Relaxed crystal structures

Hf6C5N (C2/m), relaxed in r2SCAN:
{"group": "C2/m", "cell": {"a": 5.662, "b": 9.808, "c": 5.662, "beta": 109.45}, "sites": [["Hf", "4i", 0.2496, 0, 0.7515], ["Hf", "8j", 0.2494, 0.1671, 0.2495], ["C", "2a", 0, 0, 0], ["C", "4g", 0, 0.3333, 0], ["C", "4h", 0, 0.1671, 0.5], ["N", "2d", 0, 0.5, 0.5]]}

CuHf6N4 (P-3m1), relaxed in r2SCAN:
{"group": "P-3m1", "cell": {"a": 3.19, "c": 17.149}, "sites": [["Cu", "1a", 0, 0, 0], ["Hf", "2d", "1/3", "2/3", 0.1164], ["N", "2d", "1/3", "2/3", 0.8057], ["Hf", "2c", 0, 0, 0.2706], ["N", "2d", "1/3", "2/3", 0.3431], ["Hf", "2d", "1/3", "2/3", 0.5751]]}
